Relaxed structures from a DFT study of these cases:
- HfCl4 adsorbed on a full inhibitor layer of aniline (bound by aniline + OH* → C6H6N* + H2O; 4.3 per nm²) on amorphous InGaZnO4 with 6.9 OH per nm²
- the reaction [C6H6N]* + HfCl4 → Cl* + [C6H6N]HfCl3 at a full inhibitor layer of aniline (bound by aniline + OH* → C6H6N* + H2O; 4.3 per nm²) on amorphous InGaZnO4 with 6.9 OH per nm²
- the reaction O-H* + HfCl4 → O-HfCl3* + HCl at a full inhibitor layer of aniline (bound by aniline + OH* → C6H6N* + H2O; 4.3 per nm²) on amorphous InGaZnO4 with 6.9 OH per nm²
- the reaction HfCl4 → HfCl3* + Cl* at a full inhibitor layer of aniline (bound by aniline + OH* → C6H6N* + H2O; 4.3 per nm²) on amorphous InGaZnO4 with 6.9 OH per nm²
- HfCl4 adsorbed on a full inhibitor layer of aniline (bound by aniline + OH* → C6H6N* + H2O; 4.3 per nm²), less one molecule per cell, on amorphous InGaZnO4 with 6.9 OH per nm²
- the reaction HfCl4 → HfCl3* + Cl* at a full inhibitor layer of aniline (bound by aniline + OH* → C6H6N* + H2O; 4.3 per nm²), less one molecule per cell, on amorphous InGaZnO4 with 6.9 OH per nm²
- the reaction [C6H6N]* + HfCl4 → Cl* + [C6H6N]HfCl3 at a full inhibitor layer of aniline (bound by aniline + OH* → C6H6N* + H2O; 4.3 per nm²), less one molecule per cell, on amorphous InGaZnO4 with 6.9 OH per nm²
- the reaction O-H* + HfCl4 → O-HfCl3* + HCl at a full inhibitor layer of aniline (bound by aniline + OH* → C6H6N* + H2O; 4.3 per nm²), less one molecule per cell, on amorphous InGaZnO4 with 6.9 OH per nm²

They can include metastable forms and reference structures, such as a clean host or a free molecule. Learned potentials proposed many of the starting structures, and made any amorphous part.

A slab (C24ClGa12H33In12N4O50Zn12), relaxed in r2SCAN+rVV10 with the first 49 atoms held:
148
Lattice="10.829 0 0 0.3179 10.7511 0 0 0 30" pbc="T T F"
H 6.159 1.301 6.038
H 9.985 6.903 6
O 6.706 1.677 6.732
H 1.831 8.44 6.737
O 10.09 6.826 6.95
O 8.868 9.608 7.05
H 6.772 5.285 7.134
O 2.513 8.651 7.381
H 3.297 10.146 7.561
Zn 3.717 7.121 7.902
Zn 6.086 3.032 8.03
O 6.423 4.947 7.963
O 2.601 5.678 8.016
In 7.698 0.346 8.124
Zn 0.766 6.134 8.088
Ga 9.493 8.29 8.071
O 3.888 10.652 8.162
O 5.386 7.717 8.442
O 4.489 2.702 9.114
O 0.259 7.92 9.051
O 1.716 3.176 9.243
Zn 1.709 9.127 9.236
Ga 4.83 9.322 9.173
O 7.258 2.042 9.269
In 2.622 1.39 9.402
H 9.552 5.044 9.396
O 10.501 5.272 9.447
O 6.345 10.305 9.376
O 8.415 7.617 9.45
In 3.377 4.463 9.578
In 6.727 6.307 9.645
O 9.246 10.389 9.787
O 0.994 0.127 9.881
O 3.435 8.629 10.243
In 5.629 1.426 10.6
O 8.09 4.944 10.619
O 4.987 5.459 10.582
Ga 10.218 0.599 10.681
O 9.913 2.411 10.734
Zn 8.079 2.971 10.749
In 10.23 7.105 10.838
In 7.68 9.351 10.783
In 0.573 3.853 10.89
O 3.678 0.929 11.12
O 2.184 5.177 11.183
Zn 4.381 7.154 11.381
O 6.287 7.765 11.385
O 6.467 2.804 11.964
Zn 2.419 8.977 11.968
O 0.566 8.527 11.811
O 6.568 0.076 11.981
O 1.526 2.376 12.245
O 10.416 5.534 12.202
Zn 5.677 4.581 12.291
Ga 8.693 4.983 12.434
O 8.765 8.309 12.448
O 10.004 0.335 12.554
Ga 2.917 1.244 12.849
O 3.299 7.348 12.911
Ga 7.108 7.548 13.076
Ga 10.285 9.318 13.071
O 8.927 3.304 13.186
O 7.183 5.719 13.199
In 2.28 5.421 13.265
O 3.054 10.17 13.259
In 6.52 1.308 13.587
In 10.746 2.158 13.603
O 4.247 4.648 13.639
O 4.413 1.722 13.918
O 6.018 8.457 14.221
Zn 4.104 8.595 14.165
O 1.027 4.035 14.599
H 1.01 7.504 14.622
O 1.508 1.283 14.717
O 1.287 6.572 14.745
O 11.082 9.145 14.702
Ga 4.714 3.335 14.806
Zn 1.9 10.159 14.921
O 7.422 0.056 15.012
O 6.583 3.004 14.976
Ga 8.361 3.469 14.974
O 9.1 5.086 15.375
O 9.573 2.178 15.512
Ga 6.949 9.255 15.613
Ga 0.183 5.381 15.716
O 8.344 8.066 15.656
O 3.253 9.105 15.844
H 3.623 5.915 15.896
Zn 8.826 0.594 16.202
In 1.61 2.65 16.272
Zn 10.241 8.612 16.372
H 3.978 9.499 16.367
N 3.805 3.286 16.497
Ga 8.547 6.452 16.502
H 6.246 1.261 16.626
O 10.337 6.761 16.898
H 4.186 2.483 17.006
C 3.545 5.691 16.955
N 5.85 9.474 17.124
O 0.604 4.261 17.218
H 2.108 0.265 17.304
C 3.708 4.386 17.411
H 3.081 7.703 17.461
N 10.075 10.223 17.49
H 5.67 8.587 17.588
H 10.96 10.746 17.558
C 6.081 1.041 17.674
N 1.616 1.069 17.684
Cl 6.952 5.867 17.818
H 0.997 4.754 17.948
C 3.252 6.709 17.855
C 6.01 10.496 18.062
H 6.516 3.048 18.282
C 6.216 2.058 18.614
H 9.378 7.916 18.694
C 3.621 4.121 18.779
C 9.573 10.055 18.831
C 1.605 0.996 19.07
H 3.726 3.104 19.137
H 2.522 9.682 19.117
C 3.159 6.446 19.217
H 9.396 1.392 19.301
C 9.247 8.792 19.32
H 0.943 3.015 19.39
C 5.736 10.276 19.419
C 9.15 0.405 19.678
C 3.359 5.148 19.675
H 5.433 9.284 19.742
C 2.242 10.542 19.721
C 1.223 2.084 19.868
H 2.918 7.243 19.911
C 5.939 1.824 19.954
C 5.528 0.552 20.341
C 8.84 8.632 20.64
H 6.033 2.62 20.682
H 3.286 4.918 20.732
C 8.774 0.238 21.001
H 8.599 7.64 21.002
C 2.188 10.438 21.101
C 1.181 1.974 21.25
H 5.295 0.352 21.38
C 8.771 9.727 21.488
H 2.429 9.491 21.572
H 8.723 1.103 21.65
H 0.88 2.834 21.838
C 1.505 0.778 21.883
H 8.471 9.601 22.521
H 1.46 0.694 22.961

A slab (C24Cl4Ga12H34HfIn12N4O51Zn12), relaxed in r2SCAN+rVV10 with the first 49 atoms held:
154
Lattice="10.829 0 0 0.3179 10.7511 0 0 0 30" pbc="T T F"
H 6.159 1.301 6.038
H 9.985 6.903 6
O 6.706 1.677 6.732
H 1.831 8.44 6.737
O 10.09 6.826 6.95
O 8.868 9.608 7.05
H 6.772 5.285 7.134
O 2.513 8.651 7.381
H 3.297 10.146 7.561
Zn 3.717 7.121 7.902
Zn 6.086 3.032 8.03
O 6.423 4.947 7.963
O 2.601 5.678 8.016
In 7.698 0.346 8.124
Zn 0.766 6.134 8.088
Ga 9.493 8.29 8.071
O 3.888 10.652 8.162
O 5.386 7.717 8.442
O 4.489 2.702 9.114
O 0.259 7.92 9.051
O 1.716 3.176 9.243
Zn 1.709 9.127 9.236
Ga 4.83 9.322 9.173
O 7.258 2.042 9.269
In 2.622 1.39 9.402
H 9.552 5.044 9.396
O 10.501 5.272 9.447
O 6.345 10.305 9.376
O 8.415 7.617 9.45
In 3.377 4.463 9.578
In 6.727 6.307 9.645
O 9.246 10.389 9.787
O 0.994 0.127 9.881
O 3.435 8.629 10.243
In 5.629 1.426 10.6
O 8.09 4.944 10.619
O 4.987 5.459 10.582
Ga 10.218 0.599 10.681
O 9.913 2.411 10.734
Zn 8.079 2.971 10.749
In 10.23 7.105 10.838
In 7.68 9.351 10.783
In 0.573 3.853 10.89
O 3.678 0.929 11.12
O 2.184 5.177 11.183
Zn 4.381 7.154 11.381
O 6.287 7.765 11.385
O 6.467 2.804 11.964
Zn 2.419 8.977 11.968
O 0.563 8.551 11.77
O 6.538 0.071 11.972
O 10.431 5.526 12.197
Zn 5.683 4.592 12.291
O 1.502 2.357 12.396
Ga 8.706 4.977 12.441
O 8.774 8.304 12.417
O 10.005 0.346 12.563
Ga 2.94 1.237 12.799
O 3.277 7.365 12.9
Ga 7.128 7.551 13.087
Ga 10.289 9.325 13.051
O 8.924 3.294 13.186
O 7.178 5.717 13.182
In 2.235 5.428 13.271
O 2.947 10.22 13.298
In 6.529 1.33 13.566
O 4.209 4.66 13.602
In 10.705 2.119 13.753
O 4.381 1.712 13.916
O 5.976 8.464 14.183
Zn 4.073 8.597 14.164
H 0.958 7.515 14.593
O 0.283 9.062 14.647
O 1.026 4.037 14.672
O 1.247 6.58 14.733
Ga 4.667 3.348 14.765
O 7.461 0.046 14.901
O 6.528 3.063 14.913
Ga 8.304 3.539 14.958
Zn 1.88 10.128 15.005
O 1.204 1.207 15.156
O 9.087 5.15 15.281
O 8.312 8.033 15.457
Ga 6.965 9.277 15.517
O 9.415 2.235 15.585
Ga 10.968 5.422 15.736
H 3.429 5.932 15.854
O 3.265 9.064 15.851
Zn 10.157 8.633 16.272
Zn 8.531 0.759 16.378
H 6.231 1.386 16.401
In 1.606 2.76 16.396
Ga 8.473 6.472 16.447
H 3.917 9.474 16.44
N 3.811 3.302 16.484
C 3.377 5.7 16.912
O 10.251 6.802 16.885
H 4.248 2.536 17.002
N 6.034 9.603 17.126
H 10.617 0.074 17.214
H 6.142 6.273 17.24
O 0.482 4.283 17.25
N 10.081 10.278 17.339
C 6.416 1.174 17.445
C 3.693 4.427 17.379
H 2.625 7.629 17.428
N 7.064 5.968 17.532
H 5.849 8.767 17.672
C 2.91 6.658 17.81
H 2.05 0.709 17.933
H 6.886 3.238 17.875
C 6.387 10.654 17.965
H 0.689 4.669 18.111
O 1.714 1.571 18.226
C 6.688 2.258 18.305
C 3.681 4.17 18.745
H 9.51 8.034 18.718
C 9.83 10.161 18.743
H 9.071 4.903 18.936
C 7.18 5.944 18.927
H 9.735 1.524 19.087
H 3.982 3.196 19.104
C 2.791 6.363 19.164
H 5.319 6.959 19.273
C 9.49 8.942 19.314
Cl 2.526 9.771 19.443
C 6.364 10.509 19.36
C 9.568 0.555 19.549
C 8.285 5.343 19.545
C 3.223 5.129 19.633
C 6.654 2.09 19.672
C 6.18 6.49 19.738
H 2.395 7.105 19.845
H 6.113 9.545 19.788
C 6.322 0.832 20.183
H 6.86 2.923 20.334
Hf 1.582 1.185 20.382
Cl 0.43 3.28 20.467
H 3.184 4.892 20.689
C 9.169 8.868 20.666
C 9.228 0.472 20.896
C 8.36 5.273 20.93
C 6.254 6.403 21.12
H 8.903 7.907 21.09
Cl 3.611 1.961 21.2
H 6.272 0.689 21.255
H 9.218 4.795 21.387
H 9.234 1.373 21.498
C 9.188 10.004 21.458
C 7.343 5.789 21.729
H 5.453 6.82 21.722
Cl 1.04 0.255 22.479
H 8.941 9.944 22.51
H 7.404 5.719 22.807

A slab (C24Cl4Ga12H34HfIn12N4O51Zn12), relaxed in r2SCAN+rVV10 with the first 49 atoms held:
154
Lattice="10.829 0 0 0.3179 10.7511 0 0 0 30" pbc="T T F"
H 6.159 1.301 6.038
H 9.985 6.903 6
O 6.706 1.677 6.732
H 1.831 8.44 6.737
O 10.09 6.826 6.95
O 8.868 9.608 7.05
H 6.772 5.285 7.134
O 2.513 8.651 7.381
H 3.297 10.146 7.561
Zn 3.717 7.121 7.902
Zn 6.086 3.032 8.03
O 6.423 4.947 7.963
O 2.601 5.678 8.016
In 7.698 0.346 8.124
Zn 0.766 6.134 8.088
Ga 9.493 8.29 8.071
O 3.888 10.652 8.162
O 5.386 7.717 8.442
O 4.489 2.702 9.114
O 0.259 7.92 9.051
O 1.716 3.176 9.243
Zn 1.709 9.127 9.236
Ga 4.83 9.322 9.173
O 7.258 2.042 9.269
In 2.622 1.39 9.402
H 9.552 5.044 9.396
O 10.501 5.272 9.447
O 6.345 10.305 9.376
O 8.415 7.617 9.45
In 3.377 4.463 9.578
In 6.727 6.307 9.645
O 9.246 10.389 9.787
O 0.994 0.127 9.881
O 3.435 8.629 10.243
In 5.629 1.426 10.6
O 8.09 4.944 10.619
O 4.987 5.459 10.582
Ga 10.218 0.599 10.681
O 9.913 2.411 10.734
Zn 8.079 2.971 10.749
In 10.23 7.105 10.838
In 7.68 9.351 10.783
In 0.573 3.853 10.89
O 3.678 0.929 11.12
O 2.184 5.177 11.183
Zn 4.381 7.154 11.381
O 6.287 7.765 11.385
O 6.467 2.804 11.964
Zn 2.419 8.977 11.968
O 0.563 8.551 11.769
O 6.538 0.071 11.973
O 10.432 5.527 12.198
Zn 5.686 4.593 12.288
O 1.503 2.357 12.399
Ga 8.707 4.979 12.441
O 8.773 8.305 12.418
O 10.006 0.346 12.563
Ga 2.941 1.236 12.799
O 3.278 7.366 12.9
Ga 10.289 9.325 13.049
Ga 7.127 7.551 13.089
O 8.926 3.297 13.187
O 7.18 5.718 13.184
In 2.235 5.428 13.27
O 2.95 10.22 13.299
In 6.528 1.328 13.567
O 4.21 4.662 13.598
In 10.707 2.118 13.757
O 4.381 1.713 13.917
O 5.977 8.466 14.186
Zn 4.074 8.598 14.165
H 0.96 7.513 14.593
O 0.284 9.06 14.645
O 1.028 4.037 14.676
O 1.249 6.579 14.734
Ga 4.671 3.351 14.759
O 7.455 0.046 14.908
O 6.529 3.063 14.915
Ga 8.307 3.539 14.957
Zn 1.878 10.129 15.003
O 1.208 1.208 15.16
O 9.086 5.148 15.295
O 8.311 8.029 15.467
Ga 6.965 9.275 15.524
O 9.415 2.232 15.582
Ga 10.97 5.421 15.74
H 3.403 5.936 15.857
O 3.261 9.063 15.852
Zn 10.157 8.636 16.269
Zn 8.522 0.764 16.388
H 6.218 1.388 16.415
In 1.617 2.764 16.394
N 3.818 3.307 16.48
Ga 8.477 6.471 16.461
H 3.907 9.469 16.45
C 3.381 5.704 16.916
O 10.258 6.806 16.887
H 4.252 2.54 16.996
N 6.051 9.6 17.144
H 10.624 0.086 17.189
O 0.491 4.283 17.254
H 6.154 6.281 17.284
N 10.092 10.286 17.331
C 3.715 4.433 17.376
H 2.63 7.628 17.45
C 6.43 1.174 17.453
N 7.08 5.977 17.565
H 5.878 8.763 17.693
C 2.931 6.66 17.825
H 2.08 0.71 17.927
H 6.911 3.236 17.878
C 6.417 10.65 17.977
H 0.7 4.67 18.114
O 1.749 1.573 18.224
C 6.723 2.255 18.309
C 3.74 4.177 18.741
H 9.528 8.048 18.716
C 9.867 10.171 18.738
H 9.099 4.901 18.941
C 7.216 5.954 18.959
H 9.792 1.532 19.083
H 4.055 3.205 19.093
C 2.849 6.365 19.181
H 5.368 6.983 19.329
C 9.528 8.954 19.314
C 6.427 10.503 19.372
C 9.626 0.563 19.545
Cl 2.576 9.777 19.459
C 3.298 5.134 19.64
C 8.325 5.347 19.561
C 6.722 2.083 19.677
C 6.232 6.51 19.783
H 6.187 9.537 19.805
H 2.465 7.104 19.871
C 6.4 0.824 20.192
H 6.946 2.913 20.336
Hf 1.642 1.197 20.384
Cl 0.496 3.297 20.46
H 3.286 4.896 20.697
C 9.234 8.878 20.673
C 9.313 0.48 20.898
C 8.42 5.278 20.945
H 8.968 7.919 21.099
Cl 3.684 1.961 21.179
C 6.326 6.425 21.164
H 6.371 0.68 21.264
H 9.281 4.794 21.389
H 9.331 1.38 21.501
C 9.277 10.012 21.466
C 7.421 5.806 21.757
H 5.538 6.848 21.777
Cl 1.11 0.304 22.5
H 9.054 9.952 22.523
H 7.499 5.738 22.835

A slab (C24Ga12H34In12N4O51Zn12), relaxed in r2SCAN+rVV10 with the first 49 atoms held:
149
Lattice="10.829 0 0 0.3179 10.7511 0 0 0 30" pbc="T T F"
H 6.159 1.301 6.038
H 9.985 6.903 6
O 6.706 1.677 6.732
H 1.831 8.44 6.737
O 10.09 6.826 6.95
O 8.868 9.608 7.05
H 6.772 5.285 7.134
O 2.513 8.651 7.381
H 3.297 10.146 7.561
Zn 3.717 7.121 7.902
Zn 6.086 3.032 8.03
O 6.423 4.947 7.963
O 2.601 5.678 8.016
In 7.698 0.346 8.124
Zn 0.766 6.134 8.088
Ga 9.493 8.29 8.071
O 3.888 10.652 8.162
O 5.386 7.717 8.442
O 4.489 2.702 9.114
O 0.259 7.92 9.051
O 1.716 3.176 9.243
Zn 1.709 9.127 9.236
Ga 4.83 9.322 9.173
O 7.258 2.042 9.269
In 2.622 1.39 9.402
H 9.552 5.044 9.396
O 10.501 5.272 9.447
O 6.345 10.305 9.376
O 8.415 7.617 9.45
In 3.377 4.463 9.578
In 6.727 6.307 9.645
O 9.246 10.389 9.787
O 0.994 0.127 9.881
O 3.435 8.629 10.243
In 5.629 1.426 10.6
O 8.09 4.944 10.619
O 4.987 5.459 10.582
Ga 10.218 0.599 10.681
O 9.913 2.411 10.734
Zn 8.079 2.971 10.749
In 10.23 7.105 10.838
In 7.68 9.351 10.783
In 0.573 3.853 10.89
O 3.678 0.929 11.12
O 2.184 5.177 11.183
Zn 4.381 7.154 11.381
O 6.287 7.765 11.385
O 6.467 2.804 11.964
Zn 2.419 8.977 11.968
O 0.565 8.5 11.886
O 6.564 0.067 11.983
O 1.537 2.36 12.131
O 10.408 5.535 12.208
Zn 5.679 4.575 12.294
Ga 8.687 4.98 12.443
O 9.96 0.324 12.515
O 8.764 8.311 12.457
Ga 2.901 1.218 12.863
O 3.306 7.327 12.904
Ga 7.112 7.541 13.073
Ga 10.279 9.323 13.103
O 8.907 3.284 13.161
O 7.179 5.716 13.206
In 2.317 5.43 13.266
O 3.065 10.13 13.295
In 10.733 2.147 13.445
In 6.532 1.269 13.602
O 4.282 4.639 13.692
O 4.434 1.697 13.916
Zn 4.127 8.642 14.106
O 6.019 8.437 14.225
O 1.581 1.306 14.469
O 1.047 4.057 14.514
Ga 4.769 3.292 14.812
O 1.329 6.589 14.805
O 10.812 9.577 14.84
O 6.63 2.943 15.009
Ga 8.425 3.367 14.98
O 7.422 0.022 15.057
Zn 1.872 10.249 15.1
H 1.831 7.276 15.275
O 9.706 2.086 15.403
O 9.149 5.001 15.358
Ga 6.96 9.216 15.631
Ga 0.212 5.327 15.708
O 8.32 7.976 15.68
O 3.004 8.781 15.738
Zn 9.183 0.301 15.83
H 3.864 5.829 16.045
In 1.624 2.576 16.072
Zn 10.264 8.469 16.392
H 3.626 9.126 16.398
N 3.808 3.166 16.498
Ga 8.528 6.34 16.502
O 10.338 6.645 16.917
H 4.19 2.345 16.978
N 5.684 9.325 17.016
O 1.568 0.717 17.079
H 6.568 0.963 17.131
O 0.608 4.075 17.148
C 3.6 5.553 17.063
H 5.363 8.418 17.337
C 3.629 4.215 17.452
H 6.258 6.229 17.532
N 10.131 10.114 17.473
N 7.161 5.784 17.613
H 3.067 7.543 17.617
H 11.034 10.591 17.573
H 2.192 0.545 17.795
H 0.984 4.467 17.945
C 5.916 0.75 17.974
C 3.166 6.523 17.963
C 5.539 10.28 18.013
H 9.312 4.406 18.372
H 8.404 8.282 18.386
C 9.452 10.131 18.716
C 3.282 3.88 18.764
C 7.368 5.216 18.86
C 5.834 1.644 19.033
H 6.422 2.555 19.006
H 3.304 2.84 19.069
C 8.551 4.513 19.14
H 4.122 9.117 19.147
C 8.566 9.112 19.065
C 4.678 10.049 19.101
C 2.793 6.186 19.259
H 10.021 1.226 19.357
C 9.345 0.42 19.627
C 2.873 4.856 19.661
H 5.483 5.86 19.67
C 6.402 5.319 19.871
H 2.431 6.946 19.939
C 4.269 0.21 20.145
C 5.023 1.377 20.133
C 7.895 9.134 20.28
C 8.758 3.96 20.394
H 7.214 8.326 20.523
H 9.686 3.435 20.589
H 2.597 4.571 20.669
C 8.684 0.432 20.846
H 4.985 2.076 20.959
H 3.939 10.74 20.985
C 6.615 4.746 21.116
C 8.11 10.17 21.18
C 7.796 4.066 21.394
H 8.85 1.252 21.535
H 5.851 4.844 21.881
H 7.585 10.194 22.126
H 7.963 3.63 22.371

A slab (C24Ga12H34In12N4O51Zn12), relaxed in r2SCAN+rVV10 with the first 49 atoms held:
149
Lattice="10.829 0 0 0.3179 10.7511 0 0 0 30" pbc="T T F"
H 6.159 1.301 6.038
H 9.985 6.903 6
O 6.706 1.677 6.732
H 1.831 8.44 6.737
O 10.09 6.826 6.95
O 8.868 9.608 7.05
H 6.772 5.285 7.134
O 2.513 8.651 7.381
H 3.297 10.146 7.561
Zn 3.717 7.121 7.902
Zn 6.086 3.032 8.03
O 6.423 4.947 7.963
O 2.601 5.678 8.016
In 7.698 0.346 8.124
Zn 0.766 6.134 8.088
Ga 9.493 8.29 8.071
O 3.888 10.652 8.162
O 5.386 7.717 8.442
O 4.489 2.702 9.114
O 0.259 7.92 9.051
O 1.716 3.176 9.243
Zn 1.709 9.127 9.236
Ga 4.83 9.322 9.173
O 7.258 2.042 9.269
In 2.622 1.39 9.402
H 9.552 5.044 9.396
O 10.501 5.272 9.447
O 6.345 10.305 9.376
O 8.415 7.617 9.45
In 3.377 4.463 9.578
In 6.727 6.307 9.645
O 9.246 10.389 9.787
O 0.994 0.127 9.881
O 3.435 8.629 10.243
In 5.629 1.426 10.6
O 8.09 4.944 10.619
O 4.987 5.459 10.582
Ga 10.218 0.599 10.681
O 9.913 2.411 10.734
Zn 8.079 2.971 10.749
In 10.23 7.105 10.838
In 7.68 9.351 10.783
In 0.573 3.853 10.89
O 3.678 0.929 11.12
O 2.184 5.177 11.183
Zn 4.381 7.154 11.381
O 6.287 7.765 11.385
O 6.467 2.804 11.964
Zn 2.419 8.977 11.968
O 0.569 8.523 11.813
O 6.569 0.073 11.979
O 1.523 2.366 12.216
O 10.414 5.537 12.204
Zn 5.676 4.581 12.293
Ga 8.691 4.989 12.433
O 9.988 0.326 12.547
O 8.769 8.308 12.451
Ga 2.904 1.225 12.859
O 3.308 7.344 12.914
Ga 7.112 7.549 13.078
Ga 10.298 9.312 13.079
O 8.918 3.306 13.178
O 7.178 5.72 13.198
In 2.287 5.431 13.264
O 3.062 10.15 13.273
In 6.539 1.304 13.58
In 10.73 2.146 13.554
O 4.252 4.642 13.655
O 4.426 1.702 13.909
O 6.029 8.458 14.233
Zn 4.114 8.607 14.163
O 1.523 1.277 14.639
O 1.019 4.054 14.565
H 1.051 7.514 14.651
O 11.093 9.159 14.711
Ga 4.724 3.309 14.795
O 1.318 6.579 14.768
O 7.464 0.045 14.993
O 6.597 3.002 14.972
Ga 8.377 3.478 14.973
Zn 1.924 10.171 15.001
O 9.107 5.093 15.386
O 9.604 2.186 15.488
Ga 6.975 9.259 15.612
Ga 0.182 5.396 15.71
O 8.331 8.031 15.69
H 3.773 5.852 15.944
O 3.252 9.049 15.854
Zn 8.874 0.592 16.172
In 1.589 2.652 16.177
Zn 10.241 8.59 16.367
H 3.905 9.514 16.405
N 3.8 3.214 16.486
H 6.257 1.303 16.554
Ga 8.541 6.427 16.575
O 10.348 6.75 16.915
H 4.157 2.384 16.966
C 3.632 5.611 16.994
N 5.906 9.536 17.141
O 0.639 4.253 17.199
C 3.714 4.287 17.424
N 10.168 10.238 17.436
H 11.071 10.748 17.426
O 1.461 1.066 17.484
H 3.17 7.624 17.514
C 6.16 1.107 17.613
H 5.692 8.674 17.631
H 6.323 6.25 17.716
N 7.257 5.868 17.79
H 1.048 4.723 17.935
C 3.297 6.618 17.895
H 6.625 3.13 18.143
C 6.12 10.571 18.051
H 1.497 1.28 18.421
C 6.355 2.147 18.518
H 9.485 4.633 18.543
C 3.532 3.994 18.78
H 9.497 8.016 18.79
C 9.758 10.152 18.809
H 3.622 2.968 19.12
C 7.588 5.505 19.091
H 9.636 1.514 19.156
C 3.071 6.319 19.235
C 8.803 4.856 19.359
C 9.431 8.923 19.382
C 5.945 10.379 19.429
C 9.415 0.548 19.604
C 3.215 5.006 19.676
H 5.682 9.391 19.798
C 6.181 1.943 19.88
H 2.781 7.101 19.926
H 5.77 6.245 19.97
C 6.717 5.751 20.162
C 5.806 0.676 20.32
H 6.344 2.754 20.58
C 9.138 4.493 20.654
H 3.067 4.761 20.721
C 9.088 8.84 20.726
H 10.086 3.996 20.834
C 9.087 0.46 20.95
H 8.838 7.873 21.148
H 5.674 0.489 21.38
H 9.059 1.363 21.549
C 7.059 5.374 21.453
C 9.082 9.982 21.517
C 8.273 4.748 21.716
H 6.368 5.58 22.264
H 8.818 9.919 22.566
H 8.54 4.465 22.726

A slab (C24Cl3Ga12H33HfIn12N4O51Zn12), relaxed in r2SCAN+rVV10 with the first 49 atoms held:
152
Lattice="10.829 0 0 0.3179 10.7511 0 0 0 30" pbc="T T F"
H 6.159 1.301 6.038
H 9.985 6.903 6
O 6.706 1.677 6.732
H 1.831 8.44 6.737
O 10.09 6.826 6.95
O 8.868 9.608 7.05
H 6.772 5.285 7.134
O 2.513 8.651 7.381
H 3.297 10.146 7.561
Zn 3.717 7.121 7.902
Zn 6.086 3.032 8.03
O 6.423 4.947 7.963
O 2.601 5.678 8.016
In 7.698 0.346 8.124
Zn 0.766 6.134 8.088
Ga 9.493 8.29 8.071
O 3.888 10.652 8.162
O 5.386 7.717 8.442
O 4.489 2.702 9.114
O 0.259 7.92 9.051
O 1.716 3.176 9.243
Zn 1.709 9.127 9.236
Ga 4.83 9.322 9.173
O 7.258 2.042 9.269
In 2.622 1.39 9.402
H 9.552 5.044 9.396
O 10.501 5.272 9.447
O 6.345 10.305 9.376
O 8.415 7.617 9.45
In 3.377 4.463 9.578
In 6.727 6.307 9.645
O 9.246 10.389 9.787
O 0.994 0.127 9.881
O 3.435 8.629 10.243
In 5.629 1.426 10.6
O 8.09 4.944 10.619
O 4.987 5.459 10.582
Ga 10.218 0.599 10.681
O 9.913 2.411 10.734
Zn 8.079 2.971 10.749
In 10.23 7.105 10.838
In 7.68 9.351 10.783
In 0.573 3.853 10.89
O 3.678 0.929 11.12
O 2.184 5.177 11.183
Zn 4.381 7.154 11.381
O 6.287 7.765 11.385
O 6.467 2.804 11.964
Zn 2.419 8.977 11.968
O 0.562 8.548 11.777
O 6.54 0.069 11.974
O 10.427 5.532 12.199
O 1.504 2.352 12.344
Zn 5.683 4.591 12.289
Ga 8.703 4.984 12.438
O 8.768 8.306 12.429
O 9.991 0.34 12.556
Ga 2.93 1.23 12.81
O 3.281 7.36 12.901
Ga 7.118 7.551 13.086
Ga 10.288 9.322 13.056
O 8.923 3.3 13.181
O 7.179 5.718 13.187
In 2.245 5.428 13.272
O 2.979 10.2 13.297
In 6.523 1.324 13.568
O 4.224 4.666 13.613
In 10.704 2.124 13.698
O 4.386 1.717 13.912
O 5.979 8.451 14.207
Zn 4.071 8.588 14.177
O 1.029 4.045 14.632
H 0.986 7.514 14.619
O 0.28 9.073 14.657
Ga 4.688 3.349 14.766
O 1.28 6.583 14.759
O 7.444 0.041 14.918
O 6.548 3.048 14.926
O 1.278 1.223 14.996
Ga 8.326 3.528 14.959
Zn 1.89 10.129 15.009
O 9.098 5.14 15.303
O 8.316 8.032 15.51
Ga 6.961 9.268 15.542
O 9.446 2.218 15.568
Ga 0.159 5.415 15.736
O 3.24 9.031 15.868
H 3.437 5.912 15.953
In 1.634 2.721 16.322
Zn 10.163 8.627 16.278
Zn 8.537 0.76 16.361
H 6.259 1.401 16.469
N 3.831 3.274 16.48
Ga 8.494 6.458 16.474
H 3.861 9.478 16.462
O 10.273 6.798 16.898
H 4.219 2.465 16.967
C 3.427 5.65 17.006
H 10.626 0.081 17.19
O 0.528 4.262 17.218
N 6.066 9.605 17.171
H 6.18 6.239 17.316
N 10.088 10.291 17.342
C 3.741 4.357 17.421
C 6.469 1.17 17.506
N 7.111 5.955 17.597
H 2.717 7.574 17.607
H 5.868 8.768 17.71
C 3.006 6.587 17.948
O 1.745 1.521 18.034
H 6.971 3.22 17.954
C 6.445 10.642 18.014
H 0.752 4.641 18.078
C 6.778 2.235 18.374
H 9.518 8.072 18.745
C 9.894 10.19 18.748
C 3.764 4.051 18.779
H 9.156 4.939 18.989
C 7.256 5.966 18.988
H 9.768 1.56 19.094
H 4.056 3.06 19.103
C 2.928 6.248 19.294
H 5.393 6.973 19.347
C 9.583 8.974 19.347
C 6.458 10.48 19.409
C 9.717 0.576 19.561
C 8.377 5.389 19.6
C 6.779 2.048 19.742
C 3.349 4.99 19.71
Hf 1.463 1.172 19.826
C 6.268 6.528 19.806
H 6.203 9.513 19.83
Cl 2.065 9.55 19.9
H 2.568 6.972 20.013
C 6.444 0.788 20.243
H 7.011 2.871 20.408
Cl 0.44 3.249 20.549
C 9.439 8.881 20.724
H 3.332 4.717 20.758
C 9.565 0.475 20.95
C 8.481 5.359 20.985
Cl 3.384 1.571 21.148
C 6.372 6.481 21.188
H 9.206 7.917 21.16
H 6.41 0.631 21.315
H 9.351 4.897 21.434
C 9.604 9.998 21.534
H 9.623 1.374 21.551
C 7.479 5.893 21.791
H 5.58 6.908 21.793
H 9.493 9.918 22.608
H 7.563 5.852 22.87
